Relaxed structures: In0.1875Al0.8125As/In0.1875Al0.8125P on GaAs(001)

Each layer is strained to the substrate's lattice, and an alloy is one quasirandom cell.

A superlattice of the two layers (Al40As24In8P24), relaxed in r2SCAN:
96
Lattice="7.9917 0 0 0 7.9917 0 0 0 33.7411" pbc="T T T"
Al 3.996 0 0.648
In 0 0 0.705
Al 0 3.996 0.695
Al 3.996 3.996 0.689
As 2.013 3.996 2.124
As 5.979 3.996 2.124
As 2.124 0 2.198
As 5.867 0 2.198
Al 2.051 2.014 3.577
Al 5.941 2.014 3.577
Al 2.051 5.978 3.577
Al 5.941 5.978 3.577
As 0 1.997 4.884
As 0 5.995 4.884
As 3.996 2.008 5.091
As 3.996 5.984 5.091
In 0 0 6.529
Al 3.996 0 6.531
In 0 3.996 6.53
Al 3.996 3.996 6.527
As 2.096 0 8.07
As 5.895 0 8.07
As 2.109 3.996 8.055
As 5.883 3.996 8.055
Al 2.046 2.007 9.474
Al 5.945 2.007 9.474
Al 2.046 5.985 9.474
Al 5.945 5.985 9.474
As 0 2.09 10.813
As 0 5.902 10.813
As 3.996 1.986 10.966
As 3.996 6.006 10.966
Al 0 3.996 12.341
In 0 0 12.362
Al 3.996 0 12.411
Al 3.996 3.996 12.365
As 2.001 3.996 13.782
As 5.991 3.996 13.782
As 2.082 0 13.917
As 5.91 0 13.917
Al 2.021 2.037 15.267
Al 5.97 2.037 15.267
Al 2.021 5.955 15.267
Al 5.97 5.955 15.267
As 0 2.105 16.64
As 0 5.887 16.64
As 3.996 2.019 16.724
As 3.996 5.973 16.724
Al 3.996 0 18.133
In 0 0 18.162
Al 0 3.996 18.181
Al 3.996 3.996 18.165
P 2.016 3.996 19.506
P 5.975 3.996 19.506
P 2.117 0 19.57
P 5.874 0 19.57
Al 2.049 2.009 20.855
Al 5.943 2.009 20.855
Al 2.049 5.983 20.855
Al 5.943 5.983 20.855
P 0 1.995 22.058
P 0 5.996 22.058
P 3.996 2.008 22.263
P 3.996 5.984 22.263
In 0 0 23.601
Al 3.996 0 23.609
In 0 3.996 23.6
Al 3.996 3.996 23.601
P 2.097 0 25.044
P 5.895 0 25.044
P 2.11 3.996 25.026
P 5.882 3.996 25.026
Al 2.048 2.009 26.345
Al 5.944 2.009 26.345
Al 2.048 5.983 26.345
Al 5.944 5.983 26.345
P 0 2.091 27.579
P 0 5.901 27.579
P 3.996 1.988 27.735
P 3.996 6.004 27.735
In 0 0 29.027
Al 0 3.996 29.003
Al 3.996 3.996 29.035
Al 3.996 0 29.081
P 2.001 3.996 30.349
P 5.991 3.996 30.349
P 2.082 0 30.483
P 5.91 0 30.483
Al 2.018 2.036 31.73
Al 5.974 2.036 31.73
Al 2.018 5.956 31.73
Al 5.974 5.956 31.73
P 0 2.098 33.007
P 0 5.894 33.007
P 3.996 2.022 33.085
P 3.996 5.97 33.085
